Relaxed structures: I4/mmm Bi2O2Te(112) on P42/mnm TiO2(101)

2 cells of Bi2O2Te(112) on 3 of TiO2(101), with [1-10] along [10-1]; the film is strained by −0.9% and −3.0% in the plane and +1.8% along its normal. The learned potential PET-MAD placed the film on the substrate, for up to three pairs of terminations. DFT then relaxed up to 6 Å on each side of the interface, with the rest of the substrate held and the rest of the film rigid, and the same atoms of each slab alone.

The interface (36 Bi, 132 O, 18 Te and 48 Ti atoms), relaxed in r2SCAN+rVV10:
234
Lattice="0 5.4581 0 -13.7624 0 0 0 0 56" pbc="T T F"
O -12.801 1.795 6.608
O -8.214 1.795 6.608
O -3.626 1.795 6.608
O -12.432 4.523 6.609
O -7.845 4.523 6.609
O -3.257 4.523 6.609
Ti -13.534 0.342 7.413
Ti -8.947 0.342 7.413
Ti -4.359 0.342 7.413
Ti -11.697 3.07 7.413
Ti -7.109 3.07 7.413
Ti -2.522 3.07 7.413
O -10.566 1.435 8.052
O -5.978 1.435 8.052
O -1.391 1.435 8.052
O -10.079 4.165 8.054
O -5.492 4.165 8.054
O -0.904 4.165 8.054
O -12.839 0.213 9.085
O -8.252 0.213 9.085
O -3.664 0.213 9.085
O -12.393 2.943 9.085
O -7.805 2.943 9.085
O -3.218 2.943 9.085
Ti -11.362 1.361 9.765
Ti -6.774 1.361 9.765
Ti -2.187 1.361 9.765
Ti -9.282 4.089 9.763
Ti -4.694 4.089 9.763
Ti -0.107 4.089 9.763
O -10.088 2.569 10.554
O -5.501 2.569 10.554
O -0.913 2.569 10.554
O -10.556 5.298 10.554
O -5.969 5.298 10.554
O -1.381 5.298 10.554
O -12.358 1.347 11.523
O -7.771 1.347 11.523
O -3.183 1.347 11.523
O -12.872 4.076 11.524
O -8.284 4.076 11.524
O -3.697 4.076 11.524
Ti -9.175 2.554 12.291
Ti -4.588 2.554 12.291
Ti 0 2.554 12.291
Ti -11.469 5.283 12.291
Ti -6.881 5.283 12.291
Ti -2.294 5.283 12.291
O -10.073 0.998 13.047
O -5.485 0.998 13.047
O -0.898 0.998 13.047
O -10.571 3.727 13.047
O -5.983 3.727 13.047
O -1.396 3.727 13.047
O -12.864 2.507 14.02
O -8.277 2.507 14.02
O -3.689 2.507 14.02
O -12.367 5.237 14.02
O -7.779 5.237 14.02
O -3.192 5.237 14.02
Ti -9.175 0.952 14.777
Ti -4.588 0.952 14.777
Ti 0 0.952 14.777
Ti -11.469 3.681 14.777
Ti -6.881 3.681 14.777
Ti -2.294 3.681 14.777
O -10.571 2.125 15.533
O -5.983 2.125 15.533
O -1.396 2.125 15.533
O -10.073 4.854 15.533
O -5.485 4.854 15.533
O -0.898 4.854 15.533
O -12.864 0.905 16.506
O -8.277 0.905 16.506
O -3.689 0.905 16.506
O -12.367 3.634 16.506
O -7.779 3.634 16.506
O -3.192 3.634 16.506
Ti -11.469 2.078 17.262
Ti -6.881 2.078 17.262
Ti -2.294 2.078 17.262
Ti -9.175 4.807 17.262
Ti -4.588 4.807 17.262
Ti 0 4.807 17.262
O -10.571 0.522 18.018
O -5.983 0.522 18.018
O -1.396 0.522 18.018
O -10.073 3.251 18.018
O -5.485 3.251 18.018
O -0.898 3.251 18.018
O -12.367 2.032 18.991
O -7.779 2.032 18.991
O -3.192 2.032 18.991
O -12.864 4.761 18.991
O -8.277 4.761 18.991
O -3.689 4.761 18.991
Ti -11.469 0.476 19.748
Ti -6.881 0.476 19.748
Ti -2.294 0.476 19.748
Ti -9.175 3.205 19.748
Ti -4.588 3.205 19.748
Ti 0 3.205 19.748
O -10.058 1.665 20.54
O -5.48 1.661 20.498
O -0.873 1.66 20.507
O -10.572 4.39 20.511
O -6.007 4.371 20.511
O -1.39 4.385 20.495
O -12.354 0.437 21.492
O -7.771 0.444 21.503
O -3.186 0.443 21.46
O -12.838 3.172 21.478
O -8.277 3.183 21.496
O -3.681 3.175 21.465
Ti -2.351 4.38 22.198
Ti -13.659 1.639 22.254
Ti -9.063 1.643 22.26
Ti -4.565 1.699 22.261
Ti -11.548 4.342 22.292
Ti -6.921 4.298 22.28
O -10.063 0.046 22.949
O -5.466 0.022 22.874
O -0.902 0.052 22.917
O -1.359 2.775 22.937
O -10.552 2.788 23.034
O -5.994 2.759 22.984
O -3.671 1.58 23.925
O -3.148 4.313 23.918
O -12.859 1.586 23.98
O -8.273 1.564 24.028
O -12.396 4.336 23.986
O -7.772 4.312 24.032
Ti -4.673 5.319 24.493
Ti -2.103 2.635 24.604
Ti -9.273 5.351 24.563
Ti -0.247 5.366 24.614
Ti -11.334 2.611 24.711
Ti -6.694 2.588 24.875
O -5.819 1.122 25.323
O -5.398 3.883 25.334
O -1.372 1.192 25.384
O -1.038 3.959 25.412
O -10.499 1.195 25.453
O -10.227 4.042 25.495
Bi -11.452 5.205 27.243
Te -13.234 2.452 27.687
Bi -5.029 5.115 27.825
Te -6.94 2.533 27.855
O -3.323 3.82 28.227
O -10.092 1.03 28.285
O -3.308 1.004 28.277
O -10.141 3.906 28.35
Bi -1.65 5.143 28.902
Bi -8.531 5.161 29.143
Bi -10.923 2.435 29.735
Bi -3.778 2.413 29.877
O -2.112 1.052 30.72
O -2.123 3.804 30.701
Te -12.571 5.164 30.768
Te -5.596 5.172 30.755
O -9.081 1.061 30.864
O -9.062 3.825 30.862
Bi -7.468 2.426 31.637
Bi -0.426 2.405 31.663
Bi -2.731 5.157 32.498
Bi -9.712 5.171 32.555
O -7.974 1.071 33.401
O -1.093 1.071 33.401
Te -11.421 2.431 33.408
Te -4.539 2.431 33.408
O -7.975 3.792 33.402
O -1.093 3.792 33.402
Bi -13.156 5.129 34.21
Bi -6.275 5.129 34.21
Bi -8.525 2.451 35.201
Bi -1.644 2.451 35.201
O -13.726 1.063 36.02
O -6.845 1.063 36.02
O -13.725 3.8 36.019
O -6.844 3.8 36.019
Te -10.29 5.16 36.026
Te -3.409 5.16 36.026
Bi -12.026 2.4 36.828
Bi -5.145 2.4 36.828
Bi -7.395 5.18 37.819
Bi -0.514 5.18 37.819
O -12.595 1.071 38.637
O -5.714 1.071 38.637
Te -9.16 2.431 38.644
Te -2.279 2.431 38.644
O -12.596 3.792 38.638
O -5.715 3.792 38.638
Bi -10.896 5.129 39.445
Bi -4.015 5.129 39.445
Bi -13.146 2.451 40.436
Bi -6.265 2.451 40.436
O -11.466 1.063 41.255
O -4.584 1.063 41.255
O -11.465 3.8 41.254
O -4.584 3.8 41.254
Te -8.03 5.16 41.261
Te -1.149 5.16 41.261
Bi -9.766 2.4 42.063
Bi -2.885 2.4 42.063
Bi -12.016 5.18 43.054
Bi -5.135 5.18 43.054
O -10.335 1.071 43.872
O -3.454 1.071 43.872
Te -6.9 2.431 43.879
Te -0.019 2.431 43.879
O -10.335 3.792 43.873
O -3.454 3.792 43.873
Bi -8.636 5.129 44.681
Bi -1.754 5.129 44.681
Bi -10.871 2.423 45.706
Bi -3.99 2.423 45.706
O -9.224 1.041 46.457
O -2.342 1.041 46.457
O -9.223 3.796 46.456
O -2.342 3.796 46.456
Te -12.65 5.149 46.504
Te -5.768 5.149 46.504
Bi -7.479 2.417 47.374
Bi -0.597 2.417 47.374
Bi -9.654 5.153 48.259
Bi -2.773 5.153 48.259
O -8.03 1.004 48.948
O -1.149 1.004 48.948
O -8.03 3.834 48.949
O -1.149 3.834 48.949
Te -11.541 2.422 49.199
Te -4.659 2.422 49.199
Bi -13.217 5.146 49.429
Bi -6.335 5.146 49.429

The strained slab of I4/mmm Bi2O2Te(112) alone (36 Bi, 36 O and 18 Te atoms), relaxed in r2SCAN+rVV10:
90
Lattice="0 5.4581 0 -13.7624 0 0 0 0 35.84" pbc="T T F"
Bi -11.943 5.13 7.084
Bi -5.062 5.13 7.084
Te -13.668 2.398 7.359
Te -6.786 2.399 7.358
O -10.276 0.983 7.615
O -3.395 0.983 7.615
O -10.277 3.813 7.614
O -3.396 3.813 7.613
Bi -8.643 5.124 8.311
Bi -1.762 5.124 8.312
Bi -10.825 2.399 9.188
Bi -3.944 2.4 9.187
Te -12.54 5.128 10.033
Te -5.658 5.128 10.033
O -9.088 1.018 10.102
O -2.206 1.018 10.102
O -9.086 3.779 10.105
O -2.204 3.779 10.105
Bi -7.427 2.389 10.831
Bi -0.546 2.389 10.831
Bi -9.644 5.133 11.887
Bi -2.763 5.133 11.887
O -7.973 1.038 12.68
O -1.092 1.038 12.68
Te -11.42 2.397 12.687
Te -4.538 2.397 12.687
O -7.974 3.758 12.681
O -1.093 3.758 12.681
Bi -13.155 5.095 13.489
Bi -6.274 5.095 13.489
Bi -8.524 2.417 14.48
Bi -1.643 2.417 14.48
O -13.725 1.029 15.299
O -6.844 1.029 15.299
O -13.724 3.767 15.298
O -6.843 3.767 15.298
Te -10.289 5.126 15.305
Te -3.408 5.126 15.305
Bi -12.025 2.366 16.107
Bi -5.144 2.366 16.107
Bi -7.394 5.146 17.098
Bi -0.513 5.146 17.098
O -12.594 1.038 17.916
O -5.713 1.038 17.916
Te -9.159 2.397 17.922
Te -2.278 2.397 17.922
O -12.595 3.758 17.917
O -5.713 3.758 17.917
Bi -10.895 5.095 18.724
Bi -4.014 5.095 18.724
Bi -13.145 2.417 19.715
Bi -6.264 2.417 19.715
O -11.465 1.029 20.534
O -4.583 1.029 20.534
O -11.464 3.767 20.533
O -4.583 3.767 20.533
Te -8.029 5.126 20.54
Te -1.148 5.126 20.54
Bi -9.765 2.366 21.342
Bi -2.884 2.366 21.342
Bi -12.015 5.146 22.333
Bi -5.134 5.146 22.333
O -10.334 1.038 23.151
O -3.453 1.038 23.151
Te -6.899 2.397 23.158
Te -0.018 2.397 23.158
O -10.334 3.758 23.152
O -3.453 3.758 23.152
Bi -8.635 5.095 23.96
Bi -1.754 5.095 23.96
Bi -10.87 2.389 24.985
Bi -3.989 2.389 24.985
O -9.223 1.007 25.736
O -2.341 1.007 25.736
O -9.223 3.762 25.734
O -2.341 3.762 25.734
Te -12.649 5.115 25.783
Te -5.767 5.115 25.783
Bi -7.478 2.383 26.653
Bi -0.596 2.383 26.653
Bi -9.653 5.119 27.538
Bi -2.772 5.119 27.538
O -8.029 0.97 28.227
O -1.148 0.97 28.227
O -8.029 3.8 28.228
O -1.148 3.8 28.228
Te -11.54 2.389 28.478
Te -4.658 2.389 28.478
Bi -13.216 5.112 28.708
Bi -6.334 5.112 28.708
